Relaxed structures: P-3m1 Nd2O2Se(01-11) on Pnma Sb2S3(101)

2 cells of Nd2O2Se(01-11) on 1 of Sb2S3(101), with [2-1-10] along [010]; the film is strained by +2.4% and −3.8% in the plane and +0.8% along its normal. The learned potential PET-MAD placed the film on the substrate, for up to three pairs of terminations. DFT then relaxed up to 6 Å on each side of the interface, with the rest of the substrate held and the rest of the film rigid, and the same atoms of each slab alone.

The interface (24 Nd, 24 O, 36 S, 24 Sb and 12 Se atoms), relaxed in r2SCAN+rVV10:
120
Lattice="3.8389 0 0 0 16.0262 0 0 0 57.6" pbc="T T F"
S 2.878 14.323 7.19
S 0.963 11.507 8.51
Sb 0.959 13.998 8.767
S 0.954 8.05 8.908
Sb 2.872 6.458 9.261
Sb 2.887 10.725 10.201
S 0.957 4.126 10.278
Sb 2.879 2.115 10.761
S 2.88 12.975 11.161
S 0.958 0.448 11.546
S 2.874 6.793 11.721
S 0.963 10.221 12.286
Sb 0.95 5.087 12.54
S 2.881 3.066 13.018
Sb 0.956 12.537 13.12
Sb 0.96 0.814 14.057
S 2.879 15.173 14.196
Sb 2.879 9.296 14.516
S 2.879 11.801 14.842
S 2.879 6.206 15.168
S 0.96 9.19 16.186
S 0.96 3.594 16.512
Sb 0.96 6.1 16.838
S 0.96 0.222 17.159
Sb 2.879 14.581 17.297
Sb 2.879 2.832 18.222
S 0.96 12.333 18.304
Sb 2.879 10.304 18.773
S 2.879 5.137 19.106
S 0.96 8.61 19.569
S 2.879 14.956 19.796
S 0.96 2.402 20.259
Sb 0.96 13.263 20.592
Sb 0.96 4.708 21.144
S 2.879 11.233 21.061
Sb 0.96 8.985 22.068
S 2.879 7.317 22.207
Sb 2.879 1.44 22.527
S 2.879 3.946 22.853
S 2.879 14.377 23.18
S 0.96 1.334 24.197
S 0.96 11.765 24.524
Sb 0.96 14.271 24.85
S 0.96 8.393 25.17
Sb 2.879 6.726 25.309
S 0.958 4.372 26.233
Sb 2.88 10.988 26.302
Sb 2.878 2.355 26.819
S 2.878 13.253 27.286
S 0.957 0.649 27.63
S 2.878 7.054 27.796
S 0.954 10.46 28.305
Sb 0.958 5.341 28.51
S 2.878 3.3 29.101
Sb 0.932 12.716 29.304
Sb 0.956 1.083 30.114
S 2.876 15.457 30.389
Sb 2.87 9.083 30.599
S 0.949 7.382 30.686
S 2.878 11.909 31.039
O 2.866 5.558 32.895
O 0.95 13.872 32.866
Se 2.866 9.201 33.303
Se 0.948 1.283 33.403
Nd 2.869 14.867 33.389
Nd 0.947 6.624 33.466
Nd 0.947 11.75 33.566
Nd 2.867 3.524 33.881
O 2.868 12.651 34.529
O 0.947 4.566 34.68
O 0.947 7.282 35.78
O 2.867 15.31 35.771
Nd 0.947 0.337 36.565
Nd 2.866 8.364 36.582
Se 0.947 10.721 36.613
Se 2.866 2.727 36.758
Nd 2.867 13.12 36.792
Nd 0.947 5.114 36.896
O 0.948 14.204 37.628
O 2.867 6.216 37.655
O 0.945 0.801 38.904
O 2.864 8.814 38.904
Nd 2.865 1.942 39.716
Nd 0.946 9.955 39.716
Se 0.947 4.278 39.827
Se 2.866 12.291 39.827
Nd 2.869 6.619 39.943
Nd 0.95 14.632 39.943
O 0.949 7.759 40.757
O 2.868 15.772 40.757
O 2.864 2.363 42.03
O 0.945 10.376 42.03
Nd 0.946 3.504 42.841
Nd 2.865 11.517 42.841
Se 2.866 5.84 42.953
Se 0.947 13.853 42.953
Nd 2.869 0.168 43.069
Nd 0.95 8.181 43.069
O 0.949 1.308 43.882
O 2.868 9.321 43.882
O 0.945 3.925 45.155
O 2.864 11.938 45.155
Nd 2.863 5.048 45.977
Nd 0.944 13.061 45.977
Se 0.945 7.424 46.148
Se 2.864 15.437 46.148
Nd 0.946 1.774 46.293
Nd 2.865 9.787 46.293
O 2.867 2.9 47.12
O 0.948 10.913 47.12
O 2.866 5.548 48.28
O 0.946 13.56 48.28
Nd 0.944 6.617 49.119
Nd 2.863 14.63 49.119
Se 0.946 0.95 49.517
Nd 2.866 3.402 49.49
Se 2.865 8.963 49.517
Nd 0.947 11.415 49.49
O 0.948 4.525 50.119
O 2.868 12.538 50.119

The strained slab of P-3m1 Nd2O2Se(01-11) alone (24 Nd, 24 O and 12 Se atoms), relaxed in r2SCAN+rVV10:
60
Lattice="3.8389 0 0 0 16.0262 0 0 0 30.72" pbc="T T F"
O 2.865 5.515 6.8
O 0.945 13.528 6.8
Se 0.945 1.077 7.383
Nd 0.945 6.601 7.427
Se 2.865 9.09 7.383
Nd 2.865 14.615 7.427
Nd 2.865 3.428 7.796
Nd 0.945 11.441 7.796
O 0.945 4.484 8.592
O 2.865 12.497 8.592
O 0.945 7.148 9.729
O 2.865 15.161 9.729
Nd 0.945 0.247 10.514
Nd 2.865 8.26 10.514
Se 2.865 2.624 10.695
Se 0.945 10.637 10.695
Nd 0.946 5.011 10.845
Nd 2.865 13.024 10.845
O 2.865 6.112 11.613
O 0.946 14.125 11.613
O 0.943 0.707 12.883
O 2.863 8.72 12.883
Nd 2.863 1.848 13.694
Nd 0.944 9.861 13.694
Se 0.945 4.184 13.806
Se 2.865 12.197 13.806
Nd 2.868 6.525 13.922
Nd 0.948 14.538 13.922
O 0.947 7.665 14.735
O 2.867 15.679 14.735
O 2.863 2.269 16.008
O 0.943 10.282 16.008
Nd 0.944 3.41 16.82
Nd 2.863 11.423 16.82
Se 2.865 5.747 16.932
Se 0.945 13.759 16.932
Nd 2.868 0.074 17.047
Nd 0.948 8.087 17.047
O 0.947 1.214 17.861
O 2.867 9.227 17.861
O 0.943 3.831 19.134
O 2.863 11.844 19.134
Nd 2.862 4.955 19.955
Nd 0.942 12.968 19.955
Se 0.943 7.33 20.127
Se 2.863 15.343 20.127
Nd 0.944 1.68 20.271
Nd 2.864 9.693 20.271
O 2.866 2.807 21.099
O 0.946 10.82 21.099
O 2.864 5.454 22.258
O 0.944 13.467 22.258
Nd 0.942 6.524 23.097
Nd 2.861 14.537 23.097
Se 0.944 0.856 23.495
Nd 2.864 3.309 23.468
Se 2.864 8.87 23.495
Nd 0.945 11.322 23.468
O 0.946 4.431 24.097
O 2.866 12.444 24.097
